Relaxed structures from a DFT study of these cases:
- N on O's site with added H near the interface of amorphous HfO2 on amorphous InGaZn4O7
- N on O's site near the interface of amorphous HfO2 on amorphous InGaZn4O7

They can include metastable forms and reference structures, such as a clean host or a free molecule. Learned potentials proposed many of the starting structures, and made any amorphous part.

A periodic cell (Ga11HHf40In11NO156Zn44, charge +4), relaxed in r2SCAN:
264
Lattice="11 0 0 0 11 0 0 0 26.5684" pbc="T T T"
O 4.374 8.618 0.139
O 10.918 7.151 0.543
O 2.944 6.476 0.65
In 1.532 2.495 0.862
O 6.739 8.982 0.948
O 9.716 9.523 0.854
Zn 7.323 7.128 1.115
Zn 0.189 10.783 1.054
O 6.184 5.555 1.296
O 5.185 0.001 1.531
Zn 5.892 1.818 1.477
O 1.302 4.455 1.486
Zn 2.863 8.357 1.493
O 1.865 9.953 1.535
In 7.98 10.512 1.588
O 10.892 1.563 2.003
Zn 4.423 5.97 1.964
Zn 3.343 0.035 2.177
Zn 10.159 7.933 2.188
O 7.8 1.444 2.274
O 2.656 1.83 2.484
O 5.389 3.281 2.586
O 8.924 4.101 2.621
Zn 5.532 9.138 2.577
Ga 9.319 2.336 2.746
Zn 6.949 4.361 2.676
O 8.424 7.22 2.77
O 4.248 7.76 2.862
Zn 1.468 5.117 3.259
O 3.448 5.372 3.59
O 0.116 6.47 3.624
O 7.085 9.935 3.604
Zn 0.99 1.764 3.725
In 3.745 3.181 3.766
O 10.244 9.129 3.93
O 4.057 10.495 3.994
In 9.087 5.646 4.091
Zn 5.84 0.21 4.418
Zn 8.194 8.576 4.401
O 9.935 1.805 4.492
O 1.723 3.452 4.45
O 7.151 4.797 4.619
Ga 3.642 6.989 4.577
O 2.206 8.29 4.583
Ga 0.412 7.906 4.749
Zn 10.082 10.881 4.746
O 5.064 1.995 5.021
O 1.281 0.231 5.092
Ga 2.765 9.982 5.134
Zn 6.407 3.287 5.447
O 8.311 7.121 5.655
O 5.091 7.309 5.664
O 10.073 4.858 5.838
Zn 1.054 4.561 5.946
Zn 9.559 2.973 6.097
Zn 6.558 6.067 6.065
O 2.406 5.968 6.216
O 8.947 10.351 6.242
O 6.06 10.808 6.44
O 0.12 7.82 6.56
Zn 5.423 8.934 6.637
Ga 1.176 1.245 6.667
Zn 4.697 1.266 6.766
O 7.793 2.317 6.811
O 3.389 9.463 6.827
O 5.397 4.404 6.858
O 0.418 2.87 6.959
Ga 7.719 0.424 7.059
In 9.51 6.438 7.277
O 2.874 1.082 7.378
Zn 3.716 5.12 7.406
Zn 2.064 7.504 7.438
Zn 10.274 9.424 7.363
O 0.202 0.114 7.772
O 7.674 5.413 7.943
O 6.421 8.225 8.23
In 6.629 3.523 8.383
Ga 2.729 10.392 8.4
O 5.222 1.945 8.534
O 10.711 5.485 8.743
Zn 0.595 3.755 8.767
O 2.574 4.025 8.812
O 3.587 6.722 8.751
O 9.576 8.23 8.83
O 1.687 8.884 8.767
O 7.678 0.127 8.942
Zn 3.28 2.25 9.169
Zn 4.613 8.272 9.244
Ga 0.241 0.762 9.506
In 6.626 6.268 9.503
Zn 5.757 0.399 9.554
In 7.832 9.095 9.595
O 4.256 10.152 9.551
O 2.058 0.608 9.794
O 10.666 2.422 9.867
O 5.332 4.69 10.091
O 7.452 3.114 10.345
In 0.335 8.854 10.277
In 3.318 5.37 10.357
Ga 10.132 5.924 10.393
O 10.181 10.602 10.467
Zn 8.136 1.326 10.63
O 5.933 7.814 10.675
O 8.306 6.175 10.872
O 3.855 2.021 11.095
Zn 5.63 2.892 11.323
O 0.141 7.134 11.331
O 6.385 0.72 11.389
In 3.466 10.935 11.503
Zn 8.286 4.285 11.642
O 10.263 4.478 11.624
O 8.11 9.191 11.694
Zn 10.661 2.573 11.801
O 1.682 9.761 11.827
O 2.114 4.559 11.876
O 3.596 6.762 12.104
Zn 2.484 2.705 12.228
Ga 5.148 7.697 12.318
Zn 9.463 10.526 12.261
O 9.046 1.491 12.492
Zn 8.227 7.387 12.504
O 4.72 9.475 12.527
Zn 2.167 8.084 12.604
Zn 6.569 10.264 12.611
Zn 0.225 5.52 12.922
O 0.938 1.693 12.994
O 5.36 3.559 13.171
O 6.426 6.984 13.44
Zn 2.919 5.344 13.472
O 8.136 4.069 13.566
O 4.019 0.737 13.685
Zn 1.102 10.729 13.704
O 9.48 6.626 13.815
O 1.358 6.798 13.831
O 10.193 9.841 13.92
Zn 6.349 4.992 13.959
Ga 8.493 2.338 14.114
O 2.766 3.216 14.222
O 7.185 9.633 14.34
Zn 10.796 7.98 14.356
O 2.178 9.234 14.394
Zn 4.05 9.963 14.43
Hf 4.58 2.434 14.644
O 10.72 4.03 14.603
N 6.736 1.609 14.837
Hf 1.039 2.572 14.977
O 4.503 8.232 15.198
Hf 9.199 5.226 15.302
O 3.197 5.732 15.296
Hf 8.883 10.247 15.428
O 9.423 1.387 15.475
O 7.214 5.821 15.54
Hf 6.543 7.848 15.519
O 6.931 0.641 15.594
O 1.252 0.664 15.558
Hf 2.503 7.628 15.687
O 5.052 3.931 16.044
O 8.52 8.306 16.098
O 8.208 3.611 16.17
O 0.545 7.671 16.172
O 4.46 1.154 16.475
O 1.799 3.385 16.72
O 10.322 9.9 16.729
H 3.622 1.21 17.015
Hf 3.359 4.77 17.034
O 5.997 9.373 16.969
O 9.578 5.939 17.142
O 5.705 6.79 17.134
O 2.778 9.226 17.171
Hf 1.257 10.579 17.27
Hf 6.608 4.866 17.398
Hf 8.931 2.211 17.481
Hf 10.128 7.916 17.543
O 3.069 6.704 17.635
Hf 5.855 0.249 17.689
O 7.895 0.422 18.004
Hf 4.549 8.213 17.999
O 10.632 1.01 18.158
O 2.288 1.052 18.155
O 10.234 3.561 18.277
O 7.37 3.116 18.443
O 4.852 4.519 18.473
Hf 1.027 2.54 18.579
O 8.689 8.738 18.831
O 7.588 5.986 18.878
O 0.312 9.379 18.877
O 4.744 10.143 18.93
O 2.289 4.194 19.126
O 0.117 6.671 19.142
O 5.319 1.687 19.258
Hf 9.448 5.25 19.288
Hf 9.472 10.576 19.497
O 5.478 7.665 19.768
Hf 4.165 3.539 20.1
Hf 7.58 7.792 20.228
O 8.95 1.371 20.335
Hf 1.582 5.77 20.309
Hf 7.136 2.287 20.423
O 0.633 2.25 20.538
Hf 4.384 0.214 20.558
O 8.54 3.901 20.595
O 2.622 7.603 20.62
O 2.409 10.626 20.586
Hf 1.198 9.067 20.661
O 10.837 4.778 20.859
O 8.937 6.593 20.979
O 3.36 1.941 21.088
O 5.831 3.68 21.145
O 8.394 9.669 21.133
O 10.834 10.587 21.091
O 6.246 0.614 21.349
O 3.448 5.079 21.266
Hf 9.948 2.872 21.6
Hf 4.644 7.524 21.663
Hf 1.584 1.034 21.882
O 4.64 9.623 21.853
O 10.952 8.043 22.044
O 6.665 8.164 22.107
O 1.314 5.943 22.404
O 7.769 2.584 22.596
O 5.75 6.032 22.575
Hf 10.053 6.026 22.599
Hf 6.505 10.169 22.736
Hf 9.853 9.914 22.836
O 10.788 1.289 22.947
O 1.659 3.19 22.926
O 1.622 9.707 22.892
Hf 6.514 4.215 23.033
Hf 2.857 4.658 23.213
O 10.211 4.022 23.259
O 3.527 7.344 23.349
O 8.191 5.555 23.49
Hf 1.489 7.721 23.52
O 8.257 10.952 23.508
O 2.498 0.972 23.711
O 4.587 3.58 23.659
O 8.834 8.282 23.704
Hf 7.046 7.204 24.076
O 5.699 0.672 24.163
O 10.88 6.773 24.494
O 6.005 8.973 24.489
Hf 0.428 2.539 24.563
Hf 7.701 1.529 24.686
O 10.787 9.701 24.683
Hf 4.072 1.93 24.873
O 2.369 5.749 24.857
Hf 1.861 10.479 24.937
O 7.17 3.606 24.972
Zn 9.081 4.194 24.992
O 9.487 2.118 25.152
O 5.571 6.128 25.192
O 2.148 8.483 25.282
O 2.359 2.972 25.536
Hf 3.881 7.179 25.478
Hf 9.816 8.168 25.665
O 3.647 0.078 25.789
O 10.916 4.166 25.77
O 8.129 7.122 25.88
O 0.827 0.905 26
Hf 5.518 10.194 26.132
O 7.281 0.356 26.272
Zn 5.899 4.43 26.281
O 5.135 2.613 26.386
Hf 1.068 5.661 26.478

A periodic cell (Ga11HHf40In11NO156Zn44, charge +2), relaxed in r2SCAN:
264
Lattice="11 0 0 0 11 0 0 0 26.5684" pbc="T T T"
O 4.378 8.611 0.117
O 10.91 7.138 0.539
O 2.935 6.481 0.644
In 1.518 2.492 0.847
O 9.713 9.513 0.846
O 6.745 8.975 0.926
Zn 0.189 10.771 1.035
Zn 7.318 7.118 1.103
O 6.175 5.543 1.297
Zn 5.889 1.806 1.446
O 1.311 4.457 1.473
Zn 2.863 8.363 1.464
O 5.177 10.989 1.504
O 1.851 9.944 1.577
In 7.978 10.512 1.567
O 10.886 1.56 2.003
Zn 4.417 5.986 1.951
Zn 3.343 0.039 2.159
Zn 10.15 7.933 2.177
O 7.802 1.439 2.276
O 2.651 1.834 2.473
Zn 5.528 9.155 2.545
O 5.404 3.25 2.595
O 8.918 4.1 2.649
Zn 6.942 4.361 2.687
Ga 9.316 2.334 2.755
O 8.418 7.22 2.768
O 4.249 7.773 2.852
Zn 1.47 5.129 3.24
O 3.453 5.384 3.59
O 0.117 6.48 3.62
O 7.08 9.94 3.592
Zn 0.992 1.767 3.716
In 3.744 3.184 3.756
O 10.242 9.142 3.927
O 4.064 10.513 3.977
In 9.075 5.661 4.11
Zn 5.844 0.225 4.417
O 1.718 3.466 4.432
Zn 8.189 8.589 4.405
O 9.938 1.814 4.502
O 7.131 4.816 4.63
Ga 3.656 7.007 4.571
O 2.216 8.303 4.599
Ga 0.417 7.921 4.739
Zn 10.074 10.889 4.765
O 5.049 2.011 5.036
O 1.293 0.248 5.089
Ga 2.78 10.002 5.129
Zn 6.388 3.307 5.46
O 8.312 7.135 5.659
O 5.099 7.326 5.661
Zn 1.053 4.588 5.931
O 10.065 4.882 5.851
Zn 9.566 2.991 6.11
Zn 6.56 6.087 6.103
O 2.407 5.972 6.239
O 8.933 10.35 6.25
O 6.076 10.837 6.426
O 0.111 7.828 6.543
Zn 5.445 8.959 6.633
Ga 1.185 1.28 6.657
Zn 4.705 1.271 6.789
O 7.798 2.333 6.818
O 3.444 9.524 6.81
O 0.442 2.917 6.946
O 5.384 4.416 6.881
Ga 7.723 0.437 7.086
In 9.507 6.474 7.31
O 2.873 1.12 7.381
Zn 10.311 9.456 7.37
Zn 3.711 5.142 7.459
Zn 2.014 7.486 7.472
O 0.133 0.209 7.734
O 7.661 5.439 7.937
O 6.439 8.243 8.208
In 6.626 3.529 8.39
Ga 2.758 10.408 8.387
O 5.218 1.953 8.558
O 1.611 8.965 8.672
Zn 0.611 3.802 8.756
O 10.727 5.526 8.766
O 3.534 6.756 8.784
O 9.585 8.26 8.805
O 2.584 4.062 8.872
O 7.645 0.157 8.97
Zn 3.27 2.27 9.208
Zn 4.661 8.259 9.216
Ga 0.244 0.804 9.483
O 4.265 10.144 9.549
In 6.71 6.229 9.588
In 7.828 9.108 9.6
Zn 5.736 0.433 9.654
O 2.061 0.605 9.773
O 10.713 2.474 9.858
O 5.322 4.707 10.121
O 7.5 3.192 10.322
In 0.318 8.902 10.265
In 3.306 5.415 10.421
O 10.199 10.656 10.447
Ga 10.273 5.946 10.478
Zn 8.127 1.375 10.633
O 5.963 7.807 10.654
O 8.421 6.186 10.889
O 3.839 2.014 11.109
O 0.446 7.124 11.245
Zn 5.617 2.938 11.341
O 6.368 0.896 11.451
In 3.422 10.905 11.501
Zn 8.421 4.295 11.631
O 8.254 9.138 11.615
O 10.407 4.509 11.678
Zn 10.713 2.57 11.797
O 1.665 9.726 11.811
O 2.246 4.53 12.041
O 3.643 6.775 12.156
Zn 9.38 10.556 12.239
Ga 5.177 7.797 12.303
O 9.079 1.534 12.417
Zn 2.567 2.632 12.387
Zn 8.202 7.457 12.523
O 4.744 9.54 12.515
Zn 2.087 7.98 12.589
O 0.947 1.672 13.002
Zn 0.57 5.335 13.037
Zn 6.261 10.891 13.13
O 5.192 3.751 13.183
O 6.397 6.989 13.416
O 8.158 4.061 13.53
Zn 3.47 5.104 13.478
O 4.135 0.711 13.626
Zn 1.053 10.67 13.671
O 9.402 6.679 13.821
Zn 6.435 5.022 13.92
O 10.127 9.912 13.937
O 1.226 6.887 13.985
Ga 8.429 2.296 14.069
O 2.234 9.235 14.324
O 7.101 9.556 14.339
O 2.837 2.986 14.374
Zn 10.673 8.03 14.378
Zn 4.03 9.944 14.436
N 6.836 1.399 14.647
O 10.858 4.135 14.556
Hf 4.755 2.344 14.708
Hf 0.957 2.488 15.009
Hf 9.251 5.23 15.237
O 3.156 5.695 15.24
O 4.462 8.211 15.265
O 9.659 1.657 15.372
Hf 8.714 10.277 15.381
O 1.178 0.548 15.527
O 7.236 5.855 15.514
Hf 6.53 7.84 15.484
Hf 2.464 7.623 15.637
O 7.243 0.867 16.017
O 5.061 3.916 16.04
O 8.518 8.312 16.038
O 8.199 3.742 16.203
O 0.549 8.253 16.238
O 4.438 1.108 16.461
O 1.737 3.342 16.737
O 9.931 10.114 16.942
H 3.577 1.112 16.959
Hf 3.321 4.732 16.992
O 9.756 6.02 17.01
O 6.043 9.375 16.973
O 5.689 6.772 17.116
O 2.807 9.228 17.157
Hf 1.153 10.432 17.191
Hf 8.83 2.177 17.338
Hf 6.597 4.856 17.334
Hf 10.028 7.976 17.523
O 3.01 6.669 17.57
Hf 5.893 0.26 17.688
Hf 4.537 8.219 17.934
O 2.133 0.935 18.101
O 10.483 1.064 18.245
O 10.181 3.548 18.181
O 7.314 3.115 18.387
O 4.81 4.513 18.445
O 7.763 0.561 18.49
Hf 0.963 2.488 18.553
O 7.675 5.992 18.775
O 8.657 8.733 18.876
O 0.273 9.361 18.852
O 4.743 10.116 18.912
O 2.262 4.136 19.129
O 5.228 1.679 19.227
Hf 9.484 5.201 19.234
O 0.115 6.657 19.156
Hf 9.443 10.621 19.461
O 5.469 7.617 19.739
Hf 4.184 3.482 20.058
Hf 7.561 7.735 20.219
Hf 7.177 2.186 20.298
Hf 1.579 5.723 20.29
Hf 4.364 0.171 20.536
O 0.607 2.22 20.542
O 8.551 3.82 20.521
O 8.969 1.271 20.61
O 2.608 7.565 20.614
Hf 1.163 9.017 20.614
O 2.394 10.565 20.58
O 10.824 4.754 20.852
O 8.904 6.526 20.976
O 3.329 1.9 21.068
O 5.864 3.575 21.104
O 10.831 10.531 21.086
O 3.464 5.052 21.244
O 8.33 9.616 21.199
O 6.221 0.587 21.324
Hf 9.921 2.828 21.616
Hf 4.625 7.468 21.624
O 4.653 9.57 21.824
Hf 1.571 0.994 21.851
O 10.938 8.006 22.035
O 6.64 8.082 22.099
O 1.315 5.914 22.394
O 7.796 2.567 22.639
O 5.72 5.966 22.566
Hf 10.049 5.997 22.576
Hf 6.546 10.11 22.658
Hf 9.83 9.886 22.808
O 1.666 3.181 22.928
O 1.623 9.67 22.889
O 10.808 1.248 22.971
Hf 6.509 4.151 22.992
Hf 2.873 4.64 23.185
O 10.219 4.004 23.274
O 3.526 7.324 23.339
O 8.18 5.515 23.47
Hf 1.486 7.697 23.498
O 8.25 10.91 23.531
O 4.586 3.535 23.638
O 2.502 0.947 23.687
O 8.829 8.23 23.696
Hf 7.032 7.156 24.057
O 5.695 0.654 24.173
Hf 0.428 2.529 24.549
O 10.889 6.743 24.498
O 6.027 8.953 24.464
Hf 7.702 1.516 24.654
O 10.771 9.672 24.669
Hf 4.066 1.896 24.851
O 2.381 5.717 24.851
Hf 1.843 10.457 24.901
O 7.147 3.589 24.974
Zn 9.067 4.169 24.979
O 9.483 2.105 25.157
O 5.558 6.119 25.2
O 2.133 8.463 25.273
O 2.346 2.94 25.529
Hf 3.871 7.169 25.46
Hf 9.807 8.138 25.642
O 3.634 0.044 25.77
O 10.907 4.146 25.787
O 8.124 7.083 25.873
O 0.823 0.877 25.995
Hf 5.525 10.186 26.079
O 7.264 0.367 26.277
Zn 5.881 4.415 26.269
O 5.087 2.613 26.389
Hf 1.059 5.654 26.451

A periodic cell (Ga11HHf40In11NO156Zn44, charge +3, net moment 1 μB), relaxed in r2SCAN:
264
Lattice="11 0 0 0 11 0 0 0 26.5684" pbc="T T T"
O 4.444 8.665 0.039
O 3.005 6.497 0.597
O 10.982 7.175 0.559
In 1.477 2.606 0.846
O 6.8 9.011 0.883
O 9.729 9.536 0.905
Zn 0.115 10.875 1.021
Zn 7.343 7.146 1.102
O 1.92 10.059 1.102
O 6.184 5.585 1.3
Zn 2.889 8.425 1.315
O 5.207 0.024 1.487
Zn 5.883 1.857 1.462
O 1.325 4.559 1.474
In 7.988 10.553 1.594
Zn 4.401 5.964 1.928
Zn 3.333 0.108 2.033
O 10.832 1.628 2.006
Zn 10.142 7.928 2.197
O 7.755 1.482 2.298
Zn 5.549 9.186 2.448
O 2.6 1.868 2.456
O 5.311 3.321 2.564
O 8.856 4.147 2.666
Zn 6.883 4.386 2.698
O 4.24 7.838 2.741
Ga 9.263 2.387 2.768
O 8.391 7.269 2.793
Zn 1.431 5.193 3.257
O 3.413 5.466 3.611
O 7.029 9.968 3.577
Zn 0.947 1.832 3.695
O 0.048 6.479 3.673
In 3.679 3.227 3.755
O 10.248 9.147 3.926
O 3.932 10.545 3.896
In 8.988 5.701 4.13
Zn 5.718 0.216 4.356
O 1.665 3.515 4.44
Ga 3.682 7.151 4.427
Zn 8.157 8.657 4.446
O 9.893 1.85 4.499
O 2.162 8.31 4.523
O 7.033 4.847 4.635
Zn 10.075 10.918 4.689
Ga 0.377 7.91 4.789
O 1.225 0.282 5.041
O 4.961 2.031 5.022
Ga 2.691 10.018 5.086
Zn 6.298 3.332 5.474
O 8.2 7.168 5.689
O 5.006 7.37 5.657
Zn 0.917 4.59 5.944
O 9.939 4.892 5.873
Zn 9.453 3.004 6.093
Zn 6.455 6.108 6.085
O 8.842 10.372 6.095
O 5.938 10.817 6.363
O 2.164 5.938 6.466
Ga 1.116 1.293 6.612
O 0.006 7.871 6.58
Zn 5.304 8.96 6.713
Zn 4.599 1.265 6.762
O 7.677 2.361 6.76
O 3.273 9.521 6.786
Ga 7.614 0.447 6.924
O 0.329 2.892 6.946
O 5.297 4.455 6.909
In 9.397 6.488 7.325
Zn 10.094 9.481 7.323
O 2.78 1.119 7.39
Zn 3.622 5.184 7.454
O 0.137 0.136 7.694
Zn 1.784 7.425 7.682
O 7.59 5.414 8.001
O 6.299 8.252 8.306
Ga 2.562 10.361 8.335
In 6.532 3.546 8.426
O 5.149 1.942 8.547
O 7.63 0.172 8.745
Zn 0.566 3.805 8.719
O 10.659 5.525 8.748
O 9.359 8.322 8.758
O 3.462 6.762 8.88
O 1.466 8.942 8.887
O 2.526 4.005 8.954
Zn 3.243 2.229 9.217
Ga 0.142 0.83 9.403
Zn 4.573 8.257 9.354
O 4.147 10.16 9.454
Zn 5.722 0.41 9.555
In 6.668 6.329 9.602
O 1.95 0.655 9.779
O 10.578 2.495 9.81
In 7.652 9.232 9.761
O 5.303 4.74 10.103
In 10.88 8.863 10.313
Zn 8.245 1.249 10.432
In 3.246 5.371 10.446
O 10.009 10.831 10.415
O 7.316 2.978 10.453
Ga 10.221 5.818 10.484
O 5.99 7.882 10.809
O 8.366 6.012 10.897
O 0.451 7.028 11.138
O 6.842 10.904 11.115
O 3.955 1.863 11.155
In 3.201 10.777 11.299
Zn 5.503 3.185 11.39
O 8.862 8.784 11.494
Zn 8.354 4.155 11.655
O 10.369 4.436 11.728
Zn 10.704 2.504 11.758
O 1.479 9.676 11.909
O 2.239 4.472 12.112
O 3.647 6.681 12.15
Zn 2.02 7.828 12.189
Zn 9.222 10.527 12.263
Zn 2.63 2.572 12.367
O 4.441 9.491 12.406
O 9.021 1.507 12.462
Zn 8.245 7.281 12.523
Ga 5.105 7.758 12.472
Zn 6.147 10.61 12.864
O 0.958 1.68 12.979
Zn 0.553 5.36 13.045
O 5.18 3.804 13.249
O 6.484 6.964 13.428
O 8.169 4.072 13.6
Zn 3.472 4.997 13.596
Zn 0.97 10.737 13.627
O 4.724 0.682 13.718
O 1.369 7.033 13.835
O 9.518 6.654 13.862
O 10.121 9.91 13.92
Ga 8.563 2.33 14.086
Zn 6.437 5.004 14.065
O 7.123 9.618 14.246
O 2.894 2.887 14.347
Zn 10.749 8.05 14.325
Zn 3.98 10.039 14.377
O 10.921 4.241 14.612
O 4.474 8.13 14.735
O 2.143 9.585 14.778
N 6.951 1.63 14.946
Hf 4.747 2.298 14.935
Hf 0.992 2.563 15.025
Hf 9.277 5.256 15.314
O 9.735 1.749 15.414
O 3.075 5.643 15.403
Hf 8.745 10.214 15.374
Hf 2.582 7.603 15.463
Hf 6.468 7.853 15.505
O 1.149 0.699 15.572
O 7.274 5.918 15.619
O 7.325 0.865 16.036
O 5.144 3.981 16.069
O 8.459 8.348 16.078
O 0.654 8.035 16.197
O 8.229 3.774 16.287
O 4.548 1.121 16.542
O 10.193 10.002 16.703
O 1.844 3.261 16.77
Hf 1.281 10.166 16.82
O 5.887 9.293 16.919
O 5.437 6.726 17.027
O 9.828 6.017 17.078
O 2.935 8.864 17.144
Hf 3.387 4.674 17.186
Hf 8.889 2.166 17.401
Hf 6.664 4.818 17.419
H 3.016 0.968 17.519
Hf 10.13 7.974 17.543
Hf 5.855 0.21 17.721
O 2.205 0.722 18.023
O 10.477 1.028 18.233
O 10.297 3.532 18.185
O 2.977 6.353 18.221
Hf 4.512 8.067 18.176
O 7.824 0.486 18.438
Hf 0.979 2.392 18.536
O 7.387 3.083 18.452
O 4.938 4.378 18.524
O 0.41 9.4 18.702
O 7.738 6.002 18.762
O 8.77 8.764 18.863
O 4.775 10.034 18.974
O 2.389 3.925 19.14
Hf 9.594 5.221 19.245
O 0.209 6.789 19.175
O 5.28 1.614 19.296
Hf 9.501 10.644 19.518
O 5.654 7.559 19.812
Hf 4.25 3.371 20.138
Hf 1.838 5.772 20.081
Hf 7.71 7.768 20.268
Hf 7.262 2.198 20.399
O 0.762 2.099 20.509
O 8.695 3.84 20.521
Hf 1.201 8.966 20.474
Hf 4.47 0.097 20.623
O 9.071 1.301 20.608
O 2.789 7.65 20.579
O 2.491 10.475 20.617
O 0.035 4.735 20.728
O 9.06 6.523 20.942
O 5.946 3.592 21.133
O 10.946 10.498 21.051
O 3.455 1.79 21.229
O 3.564 5.056 21.188
O 8.452 9.632 21.206
O 6.355 0.55 21.337
Hf 10.122 2.848 21.557
Hf 4.761 7.487 21.679
Hf 1.669 0.866 21.93
O 4.794 9.557 21.907
O 0.033 8.07 22.029
O 6.796 8.077 22.123
O 1.442 6.006 22.299
Hf 10.237 5.993 22.52
O 7.842 2.59 22.614
O 5.8 5.991 22.604
Hf 6.727 10.106 22.697
O 10.861 1.252 22.918
O 1.741 3.219 22.888
Hf 10.017 9.945 22.877
Hf 6.597 4.185 23.017
O 1.611 9.8 23.021
Hf 2.929 4.683 23.131
O 10.341 4.032 23.202
O 3.621 7.413 23.348
O 8.316 5.562 23.446
Hf 1.59 7.77 23.475
O 8.39 10.976 23.519
O 4.651 3.579 23.623
O 8.921 8.342 23.753
O 2.385 1.031 23.863
Hf 7.177 7.173 24.097
O 5.798 0.67 24.172
Hf 0.56 2.515 24.515
O 10.984 6.793 24.465
O 6.162 8.975 24.464
Hf 7.789 1.558 24.647
O 2.465 5.752 24.793
O 10.815 9.78 24.801
Hf 4.112 1.967 24.858
Zn 9.19 4.202 24.924
O 7.247 3.635 24.968
O 9.582 2.163 25.091
O 5.669 6.152 25.207
Hf 1.902 10.475 25.152
O 2.162 8.431 25.3
Hf 3.97 7.18 25.43
O 2.446 3.013 25.566
O 0.029 4.169 25.741
Hf 9.891 8.181 25.671
O 3.757 0.116 25.761
O 8.226 7.089 25.906
Hf 5.63 10.242 26.026
O 0.836 0.995 26.061
O 7.367 0.406 26.274
Zn 5.972 4.45 26.265
O 5.187 2.65 26.365
Hf 1.134 5.716 26.399
